Relaxed structures: Fm-3m AgBr(110) on I41/a SrAu2O4(110)

4 cells of AgBr(110) on 2 of SrAu2O4(110), with [1-12] along [1-11]; the film is strained by +0.2% and −4.6% in the plane and +3.1% along its normal. The learned potential PET-MAD placed the film on the substrate, for up to three pairs of terminations. DFT then relaxed up to 6 Å on each side of the interface, with the rest of the substrate held and the rest of the film rigid, and the same atoms of each slab alone.

The interface (44 Ag, 36 Au, 44 Br, 72 O and 18 Sr atoms), relaxed in r2SCAN+rVV10:
214
Lattice="6.7145 0 0 -2.0689 13.2686 0 0 0 56" pbc="T T F"
Au 0.878 2.784 6.937
Au -0.156 9.419 6.937
O 2.273 1.51 7.256
O 1.238 8.145 7.256
O 5.891 2.565 7.682
O 4.857 9.199 7.682
Sr 5.562 6.555 8.087
Sr 4.528 13.19 8.087
O 4.19 0.117 8.318
O 3.156 6.751 8.318
O 4.472 4.502 8.739
O 3.438 11.136 8.739
Au 3.2 1.682 9.011
Au 2.604 4.982 9.046
Au 2.166 8.316 9.011
Au 1.57 11.617 9.046
O 0.694 5.542 9.523
O -0.34 12.176 9.523
O 2.1 3.187 9.778
O 1.065 9.821 9.778
Sr 6.158 3.355 10.092
Sr 5.124 9.99 10.092
O -0.01 0.774 10.446
O -1.044 7.408 10.446
O 4.2 1.76 10.747
O 3.166 8.395 10.747
Au 1.671 0.002 11.207
Au 5.03 0.007 11.248
Au 0.637 6.636 11.207
Au 3.995 6.641 11.248
O 4.813 4.882 11.768
O 3.778 11.516 11.768
O 2.309 5.877 12.021
O 1.274 12.511 12.021
Sr 2.825 3.318 12.268
Sr 1.791 9.952 12.268
O 0.241 3.437 12.61
O -0.793 10.071 12.61
O 1.606 1.11 12.899
O 0.572 7.744 12.899
Au -0.259 1.659 13.407
Au -0.776 4.976 13.407
Au -1.293 8.293 13.407
Au -1.81 11.61 13.407
O 4.591 2.207 13.914
O 3.556 8.841 13.914
O 4.922 6.515 14.203
O 3.887 13.149 14.203
Sr 3.357 0 14.498
Sr 2.323 6.634 14.498
O 2.841 4.085 14.794
O 1.807 10.719 14.794
O 0.332 5.075 15.082
O -0.702 11.71 15.082
Au 1.161 3.317 15.59
Au 4.519 3.317 15.59
Au 0.127 9.952 15.59
Au 3.484 9.952 15.59
O 1.991 1.559 16.098
O 0.956 8.193 16.098
O 6.196 2.55 16.386
O 5.162 9.184 16.386
Sr 0 0 16.682
Sr -1.034 6.634 16.682
O 4.116 0.119 16.977
O 3.081 6.754 16.977
O 4.446 4.427 17.266
O 3.412 11.062 17.266
Au 3.099 1.659 17.773
Au 2.581 4.976 17.773
Au 2.064 8.293 17.773
Au 1.547 11.61 17.773
O 0.716 5.524 18.281
O -0.318 12.159 18.281
O 2.082 3.198 18.57
O 1.047 9.832 18.57
Sr -0.517 3.317 18.865
Sr -1.552 9.952 18.865
O 0.001 0.768 19.161
O -1.033 7.402 19.161
O 4.207 1.758 19.449
O 3.172 8.393 19.449
Au 1.679 0 19.957
Au 5.036 0 19.957
Au 0.644 6.634 19.957
Au 4.001 6.634 19.957
O 4.831 4.876 20.465
O 3.796 11.51 20.465
O 2.322 5.867 20.753
O 1.287 12.501 20.753
Sr 1.803 9.962 21.044
Sr 2.838 3.318 21.057
O 0.24 3.419 21.355
O -0.792 10.095 21.35
O 1.584 1.114 21.63
O 0.571 7.758 21.613
Au 6.431 1.649 22.137
Au -0.758 4.967 22.123
Au -1.292 8.314 22.105
Au 4.885 11.614 22.146
O 3.559 8.865 22.593
O 4.563 2.188 22.652
O 4.926 6.519 22.868
O 3.856 13.144 22.923
Sr 2.338 6.674 23.19
Sr 1.238 13.247 23.207
O 1.765 10.712 23.541
O 2.886 4.129 23.616
O 0.385 5.068 23.792
O -0.754 11.735 23.849
Au 4.584 3.323 24.313
Au 3.437 9.911 24.313
Au 0.081 9.979 24.347
Au 1.21 3.327 24.378
O 0.897 8.211 24.691
O 1.948 1.543 24.954
O 6.238 2.507 25.067
O 5.118 9.172 25.07
Sr 5.647 6.731 25.212
Sr 4.485 13.186 25.366
O 4.095 0.054 25.551
O 3.251 6.983 25.614
O 4.697 4.513 25.893
O 3.281 10.905 26.006
Au 3.255 1.536 26.49
Ag 2.822 5.254 26.65
Au 1.789 7.819 26.643
Ag 1.302 11.441 26.689
Ag -0.448 3.797 27.242
Ag 3.776 9.584 27.652
Br 2.109 3.26 27.916
Br -0.952 11.786 27.895
Br -0.172 8.236 28.034
Br 5.042 1.343 28.202
Ag 1.667 6.297 29.19
Br 3.718 7.904 29.744
Br 2.156 11.28 29.836
Br -0.483 4.782 29.862
Ag 4.278 12.894 30.127
Ag -0.214 9.955 30.175
Ag 4.05 2.969 30.292
Br 1.744 1.2 30.447
Br 2.87 4.744 31.981
Ag 5.052 6.379 31.965
Ag 2.85 9.483 31.979
Ag 0.563 3.091 32.055
Br 0.586 7.899 32.06
Ag 0.866 12.671 32.06
Br 5.092 1.278 32.222
Br -1.597 11.098 32.184
Br 1.679 1.259 34.195
Ag 3.938 2.918 34.195
Br -0.517 4.577 34.195
Ag 1.742 6.235 34.195
Br 4.002 7.894 34.195
Ag -0.453 9.552 34.195
Br 1.806 11.211 34.195
Ag 4.065 12.869 34.195
Br 5.036 1.259 36.286
Ag 0.581 2.918 36.286
Br 2.84 4.577 36.286
Ag 5.1 6.235 36.286
Br 0.644 7.894 36.286
Ag 2.904 9.552 36.286
Br -1.551 11.211 36.286
Ag 0.708 12.869 36.286
Br 1.679 1.259 38.378
Ag 3.938 2.918 38.378
Br -0.517 4.577 38.378
Ag 1.742 6.235 38.378
Br 4.002 7.894 38.378
Ag -0.453 9.552 38.378
Br 1.806 11.211 38.378
Ag 4.065 12.869 38.378
Br 5.036 1.259 40.469
Ag 0.581 2.918 40.469
Br 2.84 4.577 40.469
Ag 5.1 6.235 40.469
Br 0.644 7.894 40.469
Ag 2.904 9.552 40.469
Br -1.551 11.211 40.469
Ag 0.708 12.869 40.469
Br 1.679 1.259 42.561
Ag 3.938 2.918 42.561
Br -0.517 4.577 42.561
Ag 1.742 6.235 42.561
Br 4.002 7.894 42.561
Ag -0.453 9.552 42.561
Br 1.806 11.211 42.561
Ag 4.065 12.869 42.561
Ag 0.575 2.917 44.586
Ag 5.094 6.234 44.586
Ag 2.898 9.551 44.586
Ag 0.702 12.868 44.586
Br 5.037 1.255 44.703
Br 2.841 4.572 44.703
Br 0.645 7.89 44.703
Br -1.551 11.207 44.703
Br 1.681 1.265 46.662
Br -0.515 4.582 46.662
Br 4.004 7.899 46.662
Br 1.808 11.217 46.662
Ag 3.948 2.914 46.98
Ag 1.752 6.231 46.98
Ag -0.444 9.548 46.98
Ag 4.075 12.865 46.98
Ag 0.579 2.919 48.596
Ag 5.097 6.236 48.596
Ag 2.901 9.553 48.596
Ag 0.706 12.87 48.596
Br 5.038 1.257 49.002
Br 2.842 4.574 49.002
Br 0.646 7.891 49.002
Br -1.55 11.209 49.002

The strained slab of Fm-3m AgBr(110) alone (44 Ag and 44 Br atoms), relaxed in r2SCAN+rVV10:
88
Lattice="6.7145 0 0 -2.0689 13.2686 0 0 0 35.84" pbc="T T F"
Br 5.229 1.351 6.929
Br -0.868 11.718 7.44
Br 0.233 7.267 7.561
Br 2.799 4.128 7.884
Ag 3.271 0.01 8.108
Ag 0.349 2.783 8.22
Ag 4.71 5.977 8.199
Ag 4.025 13.146 9.165
Ag 0.915 8.887 9.464
Ag -1.566 10.403 9.543
Ag 4.273 2.404 9.55
Ag 1.814 6.064 9.683
Br 3.915 8.012 9.948
Br 2.065 11.285 9.945
Br 1.657 1.188 10.119
Br -0.555 4.503 10.149
Br 5.031 1.268 11.958
Br 2.836 4.655 12.033
Br 0.606 7.9 12.046
Ag 5.049 6.307 12.055
Br -1.487 11.224 12.127
Ag 0.799 12.8 12.085
Ag 0.645 2.922 12.175
Ag 2.909 9.554 12.151
Br 1.686 1.26 14.168
Ag 3.945 2.918 14.168
Br -0.51 4.577 14.168
Ag 1.749 6.236 14.168
Br 4.009 7.894 14.168
Ag -0.447 9.553 14.168
Br 1.813 11.211 14.168
Ag 4.072 12.87 14.168
Br 5.043 1.26 16.26
Ag 0.588 2.918 16.26
Br 2.847 4.577 16.26
Ag 5.106 6.236 16.26
Br 0.651 7.894 16.26
Ag 2.911 9.553 16.26
Br -1.544 11.211 16.26
Ag 0.715 12.87 16.26
Br 1.686 1.26 18.352
Ag 3.945 2.918 18.352
Br -0.51 4.577 18.352
Ag 1.749 6.236 18.352
Br 4.009 7.894 18.352
Ag -0.447 9.553 18.352
Br 1.813 11.211 18.352
Ag 4.072 12.87 18.352
Br 5.043 1.26 20.443
Ag 0.588 2.918 20.443
Br 2.847 4.577 20.443
Ag 5.106 6.236 20.443
Br 0.651 7.894 20.443
Ag 2.911 9.553 20.443
Br -1.544 11.211 20.443
Ag 0.715 12.87 20.443
Br 1.686 1.26 22.535
Ag 3.945 2.918 22.535
Br -0.51 4.577 22.535
Ag 1.749 6.236 22.535
Br 4.009 7.894 22.535
Ag -0.447 9.553 22.535
Br 1.813 11.211 22.535
Ag 4.072 12.87 22.535
Ag 0.582 2.917 24.56
Ag 5.101 6.235 24.56
Ag 2.905 9.552 24.56
Ag 0.709 12.869 24.56
Br 5.044 1.256 24.676
Br 2.848 4.573 24.676
Br 0.652 7.89 24.676
Br -1.544 11.207 24.676
Br 1.688 1.265 26.636
Br -0.508 4.583 26.636
Br 4.011 7.9 26.636
Br 1.815 11.217 26.636
Ag 3.955 2.914 26.954
Ag 1.759 6.231 26.954
Ag -0.437 9.548 26.954
Ag 4.082 12.866 26.954
Ag 0.586 2.919 28.57
Ag 5.104 6.236 28.57
Ag 2.908 9.553 28.57
Ag 0.712 12.87 28.57
Br 5.045 1.258 28.976
Br 2.849 4.575 28.976
Br 0.653 7.892 28.976
Br -1.543 11.209 28.976
